Relaxed structures from a DFT study of these cases:
- (cyclopentadienyl)tris(dimethylamido)hafnium adsorbed on a full inhibitor layer of ethanol (bound by EtOH → C2H5O* + ½ H2; 5.7 per nm²) on bare Ru(0001)
- the reaction HfCp(NMe2)3 → C11H22HfN3* + H* (by C-H scission; HfCp(NMe2)3 = (cyclopentadienyl)tris(dimethylamido)hafnium) at a full inhibitor layer of ethanol (bound by EtOH → C2H5O* + ½ H2; 5.7 per nm²) on bare Ru(0001)
- the reaction [C2H5O]* + HfCp(NMe2)3 → NMe2* + [C2H5O]Hf(C5H5)(NMe2)2 (HfCp(NMe2)3 = (cyclopentadienyl)tris(dimethylamido)hafnium) at a full inhibitor layer of ethanol (bound by EtOH → C2H5O* + ½ H2; 5.7 per nm²) on bare Ru(0001)
- the reaction HfCp(NMe2)3 → Hf(C5H5)(NMe2)2* + NMe2* (HfCp(NMe2)3 = (cyclopentadienyl)tris(dimethylamido)hafnium) at a full inhibitor layer of ethanol (bound by EtOH → C2H5O* + ½ H2; 5.7 per nm²) on bare Ru(0001)
- (cyclopentadienyl)tris(dimethylamido)hafnium adsorbed on a full inhibitor layer of ethanol (bound by EtOH → C2H5O* + ½ H2; 5.7 per nm²), less one molecule per cell, on bare Ru(0001)
- the reaction [C2H5O]* + HfCp(NMe2)3 → NMe2* + [C2H5O]Hf(C5H5)(NMe2)2 (HfCp(NMe2)3 = (cyclopentadienyl)tris(dimethylamido)hafnium) at a full inhibitor layer of ethanol (bound by EtOH → C2H5O* + ½ H2; 5.7 per nm²), less one molecule per cell, on bare Ru(0001)
- the reaction HfCp(NMe2)3 → C11H22HfN3* + H* (by C-H scission; HfCp(NMe2)3 = (cyclopentadienyl)tris(dimethylamido)hafnium) at a full inhibitor layer of ethanol (bound by EtOH → C2H5O* + ½ H2; 5.7 per nm²), less one molecule per cell, on bare Ru(0001)
- the reaction HfCp(NMe2)3 → Hf(C5H5)(NMe2)2* + NMe2* (HfCp(NMe2)3 = (cyclopentadienyl)tris(dimethylamido)hafnium) at a full inhibitor layer of ethanol (bound by EtOH → C2H5O* + ½ H2; 5.7 per nm²), less one molecule per cell, on bare Ru(0001)

They can include metastable forms and reference structures, such as a clean host or a free molecule. Learned potentials proposed many of the starting structures, and made any amorphous part.

A slab (C29H68HfN3O9Ru100), relaxed in r2SCAN+rVV10 with the first 50 atoms held:
210
Lattice="13.485 0 0 -6.7425 11.6784 0 0 0 30" pbc="T T F"
Ru 0 1.557 6
Ru 2.697 1.557 6
Ru 5.394 1.557 6
Ru 8.091 1.557 6
Ru 10.788 1.557 6
Ru -1.349 3.893 6
Ru 1.348 3.893 6
Ru 4.045 3.893 6
Ru 6.742 3.893 6
Ru 9.439 3.893 6
Ru -2.697 6.229 6
Ru 0 6.229 6
Ru 2.697 6.229 6
Ru 5.394 6.229 6
Ru 8.091 6.229 6
Ru -4.046 8.564 6
Ru -1.349 8.564 6
Ru 1.348 8.564 6
Ru 4.045 8.564 6
Ru 6.742 8.564 6
Ru -5.394 10.9 6
Ru -2.697 10.9 6
Ru 0 10.9 6
Ru 2.697 10.9 6
Ru 5.394 10.9 6
Ru 1.348 0.779 8.126
Ru 4.045 0.779 8.126
Ru 6.742 0.779 8.126
Ru 9.439 0.779 8.126
Ru 12.136 0.779 8.126
Ru 0 3.114 8.126
Ru 2.697 3.114 8.126
Ru 5.394 3.114 8.126
Ru 8.091 3.114 8.126
Ru 10.788 3.114 8.126
Ru -1.349 5.45 8.126
Ru 1.348 5.45 8.126
Ru 4.045 5.45 8.126
Ru 6.742 5.45 8.126
Ru 9.439 5.45 8.126
Ru -2.697 7.786 8.126
Ru 0 7.786 8.126
Ru 2.697 7.786 8.126
Ru 5.394 7.786 8.126
Ru 8.091 7.786 8.126
Ru -4.046 10.121 8.126
Ru -1.349 10.121 8.126
Ru 1.348 10.121 8.126
Ru 4.045 10.121 8.126
Ru 6.742 10.121 8.126
Ru 5.397 1.541 10.234
Ru 10.788 1.55 10.245
Ru 0.017 1.551 10.243
Ru 8.094 1.557 10.241
Ru -1.347 3.904 10.239
Ru 4.038 3.905 10.248
Ru -2.68 6.218 10.241
Ru 0.006 6.237 10.25
Ru 5.396 6.227 10.242
Ru 8.092 6.223 10.237
Ru -4.052 8.581 10.244
Ru -0.02 10.902 10.245
Ru 5.395 10.912 10.246
Ru 2.693 1.554 10.251
Ru 1.359 3.892 10.276
Ru 6.752 3.895 10.269
Ru 9.442 3.885 10.259
Ru 2.705 6.22 10.26
Ru 1.342 8.546 10.261
Ru -1.337 8.567 10.266
Ru 4.031 8.568 10.258
Ru 6.75 8.555 10.252
Ru -5.389 10.908 10.271
Ru -2.69 10.895 10.269
Ru 2.714 10.917 10.266
Ru 4.071 0.804 12.305
Ru 6.813 0.775 12.331
Ru 12.127 0.836 12.299
Ru -0.028 3.117 12.281
Ru 2.732 3.107 12.308
Ru 5.373 3.072 12.271
Ru 10.828 3.121 12.308
Ru 8.105 3.152 12.285
Ru -1.352 5.446 12.293
Ru 1.354 5.477 12.299
Ru 4.116 5.468 12.341
Ru 6.697 5.462 12.316
Ru 9.44 5.472 12.295
Ru -2.73 7.75 12.272
Ru 2.675 7.762 12.316
Ru 5.366 7.838 12.288
Ru 8.143 7.762 12.305
Ru -4.038 10.129 12.296
Ru -1.326 10.08 12.331
Ru 1.383 10.128 12.251
Ru 4.078 10.124 12.313
Ru 6.733 10.095 12.288
Ru 1.356 0.734 12.371
Ru 9.373 0.807 12.36
Ru -0.043 7.808 12.5
O -1.291 2.374 13.842
O 4.023 2.271 13.876
O 1.359 6.893 13.894
O 9.404 6.9 13.882
O 5.375 9.348 13.867
O 5.532 5.763 14.036
N 8.056 0.817 14.066
O -0.665 9.125 14.097
O 1.238 0.657 14.361
H 8.098 2.946 14.395
H 1.494 10.388 14.396
H -2.595 8.661 14.672
H -5.851 10.33 14.737
H -4.163 10.825 14.826
C 7.859 1.992 14.91
C 1.307 11.331 14.939
H 5.408 3.966 15.037
H -0.787 5.834 15.058
H 3.57 7.912 15.103
C -1.596 8.777 15.113
C -5.204 11.167 15.056
H 0.526 4.662 15.176
C 5.79 4.979 15.193
C 9.411 6.499 15.249
H 10.378 1.298 15.313
C 3.844 2.075 15.278
H 6.823 2.057 15.264
C -1.248 2.345 15.263
H 6.878 4.892 15.319
H 8.888 5.54 15.325
C 1.175 6.703 15.291
C 5.319 9.115 15.267
H 11.795 0.263 15.435
H 3.526 1.043 15.44
H 1.846 2.788 15.382
H 0.342 11.221 15.437
H 3.071 4.063 15.52
H -3.034 6.325 15.549
H -1.311 7.81 15.543
H 6.003 8.293 15.486
H 3.244 9.599 15.525
H -0.207 2.194 15.564
H -1.593 3.319 15.628
C 0.161 5.616 15.563
H 2.143 6.424 15.722
H 0.878 7.666 15.724
C 3.919 8.761 15.694
H 2.098 11.419 15.699
C 11.371 1.217 15.758
H 8.512 1.952 15.793
H 4.814 2.206 15.775
C 2.816 3.042 15.811
H 5.683 10.008 15.788
H -1.867 10.808 15.77
H 7.69 7.606 15.867
H -4.29 8.518 15.97
C 8.747 7.535 16.122
C -1.642 9.828 16.201
H 4.122 5.816 16.275
C 5.18 5.604 16.431
H 9.789 3.523 16.511
H -0.029 5.521 16.637
C -5.366 11.373 16.556
H 5.679 6.538 16.691
H -0.693 9.888 16.737
H 0.351 0.002 16.777
H 11.276 1.231 16.846
H 3.892 8.489 16.753
H 2.049 0.47 16.929
H 2.754 2.99 16.903
H -2.424 9.583 16.926
H -5.162 10.446 17.098
H 8.84 7.262 17.176
H 6.089 0.774 17.28
H 5.265 4.919 17.279
C 9.783 3.905 17.521
H 7.741 4.777 17.707
H 4.084 10.927 17.884
H 7.529 -0.001 17.964
C 6.66 0.613 18.208
H 5.3 2.879 18.243
C 8.705 4.577 18.15
H -1.667 3.382 18.259
C 10.859 3.846 18.438
N 7.067 1.862 18.809
H 6.008 0.032 18.881
O 9.894 0.748 18.911
H 12.58 0.751 18.85
C 3.996 11.309 18.91
C 5.915 2.672 19.134
Hf 8.975 2.377 19.342
C 9.108 4.911 19.462
H 3.537 10.514 19.513
H 6.017 10.778 19.457
C 5.366 11.655 19.459
H 6.211 3.632 19.567
C 10.44 4.453 19.641
H 5.259 2.171 19.864
H 8.504 5.413 20.204
H 12.023 0.348 20.482
H -2.455 4.544 20.539
H 8.094 0.42 21.058
N 8.818 2.381 21.38
C 8.293 1.118 21.877
H 9.433 4.244 22.128
H 7.347 1.26 22.421
C 9.064 3.282 22.478
H 9.001 0.629 22.563
H 8.146 3.467 23.058
H 9.805 2.873 23.182

A slab (C18H45O9Ru100), relaxed in r2SCAN+rVV10 with the first 50 atoms held:
172
Lattice="13.485 0 0 -6.7425 11.6784 0 0 0 25" pbc="T T F"
Ru 0 1.557 6
Ru 2.697 1.557 6
Ru 5.394 1.557 6
Ru 8.091 1.557 6
Ru 10.788 1.557 6
Ru -1.349 3.893 6
Ru 1.348 3.893 6
Ru 4.045 3.893 6
Ru 6.742 3.893 6
Ru 9.439 3.893 6
Ru -2.697 6.229 6
Ru 0 6.229 6
Ru 2.697 6.229 6
Ru 5.394 6.229 6
Ru 8.091 6.229 6
Ru -4.046 8.564 6
Ru -1.349 8.564 6
Ru 1.348 8.564 6
Ru 4.045 8.564 6
Ru 6.742 8.564 6
Ru -5.394 10.9 6
Ru -2.697 10.9 6
Ru 0 10.9 6
Ru 2.697 10.9 6
Ru 5.394 10.9 6
Ru 1.348 0.779 8.126
Ru 4.045 0.779 8.126
Ru 6.742 0.779 8.126
Ru 9.439 0.779 8.126
Ru 12.136 0.779 8.126
Ru 0 3.114 8.126
Ru 2.697 3.114 8.126
Ru 5.394 3.114 8.126
Ru 8.091 3.114 8.126
Ru 10.788 3.114 8.126
Ru -1.349 5.45 8.126
Ru 1.348 5.45 8.126
Ru 4.045 5.45 8.126
Ru 6.742 5.45 8.126
Ru 9.439 5.45 8.126
Ru -2.697 7.786 8.126
Ru 0 7.786 8.126
Ru 2.697 7.786 8.126
Ru 5.394 7.786 8.126
Ru 8.091 7.786 8.126
Ru -4.046 10.121 8.126
Ru -1.349 10.121 8.126
Ru 1.348 10.121 8.126
Ru 4.045 10.121 8.126
Ru 6.742 10.121 8.126
Ru 5.399 1.546 10.242
Ru 0.012 1.552 10.242
Ru 2.687 1.554 10.243
Ru 10.779 1.551 10.244
Ru -1.352 3.897 10.245
Ru 4.035 3.903 10.245
Ru -2.691 6.223 10.241
Ru -0.002 6.222 10.249
Ru 5.393 6.231 10.241
Ru 8.093 6.221 10.245
Ru 1.357 8.578 10.234
Ru -0.005 10.894 10.25
Ru 5.392 10.905 10.245
Ru 8.095 1.567 10.26
Ru 1.351 3.887 10.283
Ru 6.762 3.885 10.257
Ru 9.432 3.884 10.255
Ru 2.7 6.219 10.254
Ru -4.044 8.577 10.257
Ru -1.356 8.571 10.27
Ru 4.045 8.566 10.269
Ru 6.744 8.559 10.276
Ru -5.396 10.902 10.272
Ru -2.697 10.889 10.277
Ru 2.691 10.897 10.257
Ru 4.045 0.815 12.288
Ru 6.776 0.804 12.31
Ru 9.425 0.766 12.29
Ru 12.112 0.842 12.295
Ru -0.038 3.115 12.304
Ru 2.736 3.101 12.303
Ru 5.379 3.076 12.289
Ru 8.105 3.132 12.299
Ru 10.803 3.098 12.316
Ru -1.349 5.441 12.285
Ru 6.718 5.429 12.298
Ru 1.35 5.469 12.313
Ru 4.078 5.456 12.311
Ru 9.439 5.464 12.306
Ru 0.023 7.737 12.274
Ru -2.724 7.758 12.316
Ru 2.641 7.766 12.307
Ru 8.154 7.765 12.308
Ru -4.025 10.129 12.312
Ru -1.3 10.097 12.342
Ru 4.071 10.122 12.313
Ru 6.686 10.106 12.304
Ru 1.309 10.151 12.333
Ru 1.348 0.732 12.369
Ru 5.391 7.773 12.357
O 12.123 2.341 13.836
O 4.05 2.322 13.858
O 5.464 6.029 13.868
O 9.471 6.921 13.866
O 1.346 6.993 13.863
O 5.358 9.566 13.897
O -0.012 9.852 14.017
O 1.277 0.659 14.331
H 6.258 0.838 14.412
H -5.578 10.313 14.72
H -3.94 10.986 14.701
H 7.977 0.486 14.853
C -4.996 11.208 15.011
C 6.935 0.338 15.144
H 3.125 10.469 15.097
H 10.29 1.036 15.168
C 5.707 5.645 15.228
H -0.545 5.7 15.206
H -0.952 7.431 15.18
C 5.237 10.109 15.229
C -0.147 10.548 15.244
H 5.529 11.163 15.198
C 3.942 2.305 15.287
C 11.977 2.341 15.269
H 9.859 2.754 15.32
H 5.421 4.593 15.328
C 9.597 6.687 15.27
C 1.149 7.015 15.275
H 1.888 2.906 15.367
H 3.047 4.254 15.367
H 6.785 5.715 15.401
H -2.927 6.191 15.439
H 3.729 1.277 15.592
C 10.564 1.983 15.647
H -1.239 3.345 15.618
H 8.807 5.988 15.565
C -0.283 6.683 15.615
H 1.416 8.015 15.631
H -1.179 10.419 15.594
H -0.796 1.622 15.681
H 4.917 2.584 15.7
C 2.855 3.246 15.746
H 1.833 6.288 15.724
H -3.231 8.688 15.679
H 3.544 8.903 15.8
C 3.833 9.954 15.756
H 3.885 6.525 15.94
H 8.511 8.437 15.867
H 5.959 9.592 15.87
C -3.993 7.985 16.027
H 0.521 10.073 15.976
H 6.768 0.859 16.091
H 5.314 7.55 16.133
C 4.948 6.525 16.184
C -5.093 11.399 16.514
H 10.506 1.825 16.726
H -0.426 6.657 16.698
H 2.195 0.611 16.832
H 2.816 3.282 16.838
H 3.798 10.4 16.753
H -6.143 11.515 16.811
H -4.674 10.537 17.037
H -3.857 7.819 17.098
H 5.068 6.165 17.208
O 12.186 0.204 17.667
H 0.362 2.325 17.867
H -1.257 2.812 18.387
C -0.384 2.213 18.659
C 12.705 0.734 18.8
H 0.126 0.179 19.142
H 0.032 2.607 19.591
H 11.997 0.651 19.655

A slab (C29H68HfN3O9Ru100), relaxed in r2SCAN+rVV10 with the first 50 atoms held:
210
Lattice="13.485 0 0 -6.7425 11.6784 0 0 0 30" pbc="T T F"
Ru 0 1.557 6
Ru 2.697 1.557 6
Ru 5.394 1.557 6
Ru 8.091 1.557 6
Ru 10.788 1.557 6
Ru -1.349 3.893 6
Ru 1.348 3.893 6
Ru 4.045 3.893 6
Ru 6.742 3.893 6
Ru 9.439 3.893 6
Ru -2.697 6.229 6
Ru 0 6.229 6
Ru 2.697 6.229 6
Ru 5.394 6.229 6
Ru 8.091 6.229 6
Ru -4.046 8.564 6
Ru -1.349 8.564 6
Ru 1.348 8.564 6
Ru 4.045 8.564 6
Ru 6.742 8.564 6
Ru -5.394 10.9 6
Ru -2.697 10.9 6
Ru 0 10.9 6
Ru 2.697 10.9 6
Ru 5.394 10.9 6
Ru 1.348 0.779 8.126
Ru 4.045 0.779 8.126
Ru 6.742 0.779 8.126
Ru 9.439 0.779 8.126
Ru 12.136 0.779 8.126
Ru 0 3.114 8.126
Ru 2.697 3.114 8.126
Ru 5.394 3.114 8.126
Ru 8.091 3.114 8.126
Ru 10.788 3.114 8.126
Ru -1.349 5.45 8.126
Ru 1.348 5.45 8.126
Ru 4.045 5.45 8.126
Ru 6.742 5.45 8.126
Ru 9.439 5.45 8.126
Ru -2.697 7.786 8.126
Ru 0 7.786 8.126
Ru 2.697 7.786 8.126
Ru 5.394 7.786 8.126
Ru 8.091 7.786 8.126
Ru -4.046 10.121 8.126
Ru -1.349 10.121 8.126
Ru 1.348 10.121 8.126
Ru 4.045 10.121 8.126
Ru 6.742 10.121 8.126
Ru 2.705 1.548 10.24
Ru 8.107 1.575 10.246
Ru 4.055 3.904 10.244
Ru 9.459 3.882 10.247
Ru -2.701 6.231 10.239
Ru 0.005 6.228 10.236
Ru 2.695 6.22 10.233
Ru 8.095 6.24 10.246
Ru -1.341 8.586 10.241
Ru 6.742 8.559 10.207
Ru -2.681 10.918 10.246
Ru -0.016 10.888 10.249
Ru 2.711 10.899 10.237
Ru 0.002 1.56 10.263
Ru 5.378 1.558 10.277
Ru 10.797 1.564 10.266
Ru -1.355 3.891 10.273
Ru 1.334 3.886 10.254
Ru 6.742 3.878 10.259
Ru 5.387 6.218 10.29
Ru -4.044 8.552 10.264
Ru 1.357 8.57 10.272
Ru 4.048 8.564 10.282
Ru -5.396 10.919 10.254
Ru 5.39 10.9 10.268
Ru 1.303 0.765 12.304
Ru 6.821 0.786 12.282
Ru 9.411 0.761 12.282
Ru 12.172 0.772 12.303
Ru 0.024 3.104 12.298
Ru 2.728 3.057 12.277
Ru 5.357 3.118 12.32
Ru 8.1 3.157 12.316
Ru 1.392 5.445 12.277
Ru 6.763 5.405 12.304
Ru 9.391 5.444 12.283
Ru -1.335 5.49 12.276
Ru 4.006 5.474 12.324
Ru 2.684 7.749 12.295
Ru -2.656 7.757 12.298
Ru -0.044 7.798 12.289
Ru 5.433 7.788 12.299
Ru 8.066 7.805 12.298
Ru -4.06 10.137 12.265
Ru 6.752 10.116 12.298
Ru -1.4 10.178 12.349
Ru 1.351 10.163 12.299
Ru 10.842 3.115 12.375
Ru 4.034 10.09 12.364
Ru 4.043 0.737 12.558
O 6.771 8.597 13.827
O 8.226 0.01 13.877
O 4.001 2.44 13.885
O 8.168 4.67 13.891
O -1.321 7.125 13.911
O 2.408 5.903 14.022
N -2.181 11.068 14.126
H -3.891 9.697 14.172
O 4.14 9.927 14.347
O 10.969 3.258 14.377
H -0.45 3.229 14.579
H -1.194 4.824 14.618
H 12.139 1.223 14.676
H 6.125 0.645 14.771
H 1.115 0.719 14.843
H 3.431 8.044 14.824
C -3.294 10.407 14.806
C -1.368 3.78 14.94
H 2.242 9.333 14.874
H -0.12 9.2 14.968
H 1.576 4.354 15.1
H -3.241 5.861 15.095
C 3.293 9.105 15.099
H 5.699 11.202 15.081
C 8.63 0.102 15.245
H 9.431 2.068 15.2
C 1.762 5.433 15.199
H 6.649 6.422 15.183
H 8.817 6.881 15.227
C -1.332 11.616 15.182
C 3.805 2.679 15.278
H 5.332 4.166 15.342
C 8.453 4.746 15.29
H 0.768 5.885 15.254
C -1.259 7.425 15.304
C 6.786 8.554 15.256
H -3.979 11.118 15.275
H 2.899 11.384 15.294
C 12.55 0.544 15.441
H 2.971 3.37 15.375
H 0.854 7.814 15.404
H 7.685 2.022 15.495
H 5.124 7.215 15.525
H 9.026 3.864 15.563
C 9.282 5.966 15.596
H -2.202 7.893 15.6
C -0.086 8.32 15.614
H 7.826 8.674 15.58
H 6.217 9.407 15.627
H -2.905 9.747 15.593
C 8.633 1.527 15.711
C 6.195 7.249 15.727
H -0.795 10.812 15.688
C 0.503 0.874 15.757
H 3.498 1.741 15.752
H 7.505 4.735 15.836
H 1.227 11.144 15.844
H 4.805 0.436 15.947
H 5.875 2.572 15.885
C 5.042 3.272 15.904
H -1.185 6.484 15.863
H 0.624 1.933 16.027
H 11.912 0.659 16.322
H 3.581 5.387 16.358
C 2.556 5.749 16.446
C -1.412 3.74 16.462
H 2.597 6.823 16.622
C 3.542 9.289 16.595
H 9.446 6.058 16.674
H -0.093 8.627 16.664
O 0.986 0.064 16.794
H 8.817 1.576 16.79
H -1.554 2.721 16.824
H -2.242 4.35 16.825
H 6.361 7.105 16.8
H 3.591 10.349 16.846
H 4.85 3.557 16.942
H -0.483 4.138 16.882
H 4.478 8.831 16.915
H -3.557 8.494 17.203
H 2.73 8.848 17.178
H 2.096 5.28 17.321
H 2.225 2.81 17.476
H 8.347 8.845 17.918
H -1.603 9.812 17.92
C -4.063 8.826 18.121
C 2.299 2.326 18.437
H 4.393 1.575 18.464
H 5.374 11.498 18.491
N -3.587 10.127 18.567
Hf -5.065 11.543 18.59
C -2.169 10.078 18.827
H -3.887 8.052 18.885
C 3.435 1.668 18.955
H -1.796 11.039 19.177
H 0.243 2.572 19.256
H 4.896 9.988 19.271
C 1.249 2.196 19.376
C 5.522 10.885 19.384
N 6.918 10.539 19.541
H -1.924 9.32 19.587
C 3.091 1.141 20.228
H 5.133 11.445 20.251
C 1.744 1.475 20.492
H 6.564 8.752 20.608
C 7.128 9.693 20.695
H -5.299 9.439 20.799
H 3.741 0.576 20.879
H 1.182 1.207 21.374
H 6.803 10.176 21.631

A slab (C18H46NO8Ru100), relaxed in r2SCAN+rVV10 with the first 50 atoms held:
173
Lattice="13.485 0 0 -6.7425 11.6784 0 0 0 30" pbc="T T F"
Ru 0 1.557 6
Ru 2.697 1.557 6
Ru 5.394 1.557 6
Ru 8.091 1.557 6
Ru 10.788 1.557 6
Ru -1.349 3.893 6
Ru 1.348 3.893 6
Ru 4.045 3.893 6
Ru 6.742 3.893 6
Ru 9.439 3.893 6
Ru -2.697 6.229 6
Ru 0 6.229 6
Ru 2.697 6.229 6
Ru 5.394 6.229 6
Ru 8.091 6.229 6
Ru -4.046 8.564 6
Ru -1.349 8.564 6
Ru 1.348 8.564 6
Ru 4.045 8.564 6
Ru 6.742 8.564 6
Ru -5.394 10.9 6
Ru -2.697 10.9 6
Ru 0 10.9 6
Ru 2.697 10.9 6
Ru 5.394 10.9 6
Ru 1.348 0.779 8.126
Ru 4.045 0.779 8.126
Ru 6.742 0.779 8.126
Ru 9.439 0.779 8.126
Ru 12.136 0.779 8.126
Ru 0 3.114 8.126
Ru 2.697 3.114 8.126
Ru 5.394 3.114 8.126
Ru 8.091 3.114 8.126
Ru 10.788 3.114 8.126
Ru -1.349 5.45 8.126
Ru 1.348 5.45 8.126
Ru 4.045 5.45 8.126
Ru 6.742 5.45 8.126
Ru 9.439 5.45 8.126
Ru -2.697 7.786 8.126
Ru 0 7.786 8.126
Ru 2.697 7.786 8.126
Ru 5.394 7.786 8.126
Ru 8.091 7.786 8.126
Ru -4.046 10.121 8.126
Ru -1.349 10.121 8.126
Ru 1.348 10.121 8.126
Ru 4.045 10.121 8.126
Ru 6.742 10.121 8.126
Ru 4.055 3.909 10.246
Ru 9.454 3.884 10.244
Ru -2.698 6.226 10.242
Ru 0.005 6.219 10.245
Ru 2.697 6.222 10.238
Ru 8.094 6.24 10.248
Ru -1.349 8.573 10.241
Ru 6.744 8.558 10.211
Ru -5.393 10.906 10.245
Ru -2.699 10.915 10.238
Ru -0.017 10.902 10.25
Ru 2.704 10.896 10.244
Ru 2.713 1.549 10.25
Ru -0.006 1.568 10.262
Ru 5.377 1.563 10.251
Ru 8.093 1.571 10.25
Ru 10.78 1.563 10.276
Ru -1.358 3.895 10.273
Ru 1.336 3.889 10.273
Ru 6.74 3.88 10.256
Ru 5.39 6.221 10.29
Ru -4.05 8.558 10.27
Ru 1.358 8.565 10.269
Ru 4.048 8.567 10.283
Ru 5.391 10.903 10.258
Ru 1.289 0.785 12.28
Ru 6.794 0.761 12.295
Ru 9.397 0.771 12.302
Ru 12.161 0.767 12.284
Ru 0.009 3.122 12.309
Ru 2.714 3.097 12.293
Ru 5.349 3.072 12.295
Ru 8.094 3.163 12.314
Ru 1.407 5.446 12.304
Ru 6.756 5.416 12.3
Ru 9.384 5.438 12.285
Ru -1.333 5.499 12.303
Ru 4.002 5.483 12.332
Ru -2.674 7.758 12.293
Ru -0.044 7.787 12.286
Ru 2.689 7.767 12.292
Ru 5.431 7.797 12.304
Ru 8.074 7.813 12.307
Ru -1.343 10.125 12.281
Ru 1.327 10.15 12.293
Ru 6.751 10.113 12.291
Ru -4.022 10.186 12.3
Ru 10.831 3.09 12.369
Ru 4.047 10.131 12.353
Ru 4.017 0.729 12.557
O 6.772 8.601 13.826
O 4.121 2.388 13.902
O 8.194 4.653 13.905
O -1.296 7.051 13.898
O 1.272 11.642 13.872
O 2.548 5.86 14.02
N -3.505 11.136 14.104
O 4.151 10.21 14.335
H 1.594 0.802 14.402
O 10.952 3.074 14.361
H -0.439 3.167 14.398
H -1.746 9.97 14.408
H 12.333 0.765 14.751
C 2.175 0.021 14.935
H 3.7 8.273 14.902
H 2.341 9.374 14.854
C -1.341 2.909 15.041
H 6.204 3.603 14.978
H -3.076 5.672 14.976
C -2.592 10.405 14.971
H 2.427 4.128 15.135
H 0.972 7.636 15.148
C 3.41 9.318 15.115
C 2.144 5.186 15.213
C 7.759 0.022 15.271
H 7.599 2.146 15.322
C 4.462 2.423 15.286
H 4.758 4.548 15.257
C 8.581 4.658 15.287
H 1.048 5.208 15.262
H 6.787 6.477 15.324
H 9.064 6.77 15.312
C -1.109 7.159 15.31
C 6.839 8.614 15.25
H -0.064 9.047 15.294
H -5.272 10.929 15.26
H -0.053 11.521 15.428
H 5.026 1.513 15.524
H 9.105 3.726 15.489
H 7.892 8.747 15.53
H -3.108 9.564 15.456
H 9.232 1.54 15.599
C 12.324 1.5 15.572
C 5.288 3.649 15.568
C 9.508 5.806 15.575
H 5.227 7.241 15.6
C 0.081 8.024 15.643
H 6.266 9.48 15.594
H -0.974 6.149 15.715
H -2.024 7.568 15.75
H 2.592 0.515 15.822
C 8.176 1.361 15.812
C 6.294 7.321 15.806
H 1.567 10.894 15.757
H -2.17 11.054 15.752
H 3.537 2.421 15.874
H -1.285 3.641 15.868
H 7.677 4.706 15.899
H -0.22 1.404 16.123
H 11.497 1.228 16.23
C 2.72 5.818 16.465
H 3.809 5.809 16.465
H 5.54 3.72 16.63
H 9.783 5.814 16.635
H 2.392 6.85 16.57
C 3.601 9.621 16.595
H 0.249 8.041 16.724
H 3.431 10.684 16.783
H 8.007 1.42 16.891
H 6.454 7.261 16.886
H 4.612 9.381 16.927
H 2.898 9.046 17.204
H 2.378 5.259 17.341

A molecule (C11H22HfN2O), relaxed in r2SCAN+rVV10:
37
C11H22HfN2O
C -2.451 2.106 -2.157
C -1.128 2.506 -1.531
O -0.423 1.391 -1.071
H -2.986 2.982 -2.528
H -3.084 1.603 -1.422
H -2.284 1.423 -2.991
H -0.512 3.035 -2.269
H -1.303 3.206 -0.701
Hf 0.034 0.006 0.202
C -0.531 -0.827 2.509
C -0.76 0.572 2.555
C -1.832 0.867 1.689
C -2.266 -0.348 1.101
C -1.471 -1.397 1.621
H 0.228 -1.367 3.055
H -0.199 1.29 3.134
H -2.233 1.848 1.483
H -3.064 -0.456 0.38
H -1.55 -2.442 1.363
C -0.673 -1.977 -1.974
N 0.335 -1.616 -1.002
C 1.304 -2.671 -0.818
H -1.394 -1.164 -2.105
H -0.228 -2.178 -2.96
H -1.234 -2.88 -1.68
H 0.842 -3.603 -0.451
H 1.812 -2.918 -1.763
H 2.065 -2.367 -0.096
C 2.631 0.471 2.115
N 1.922 0.372 0.864
C 2.801 0.694 -0.252
H 3.032 1.484 2.276
H 1.982 0.23 2.956
H 3.489 -0.217 2.145
H 3.203 1.715 -0.171
H 2.27 0.623 -1.206
H 3.654 0.001 -0.302
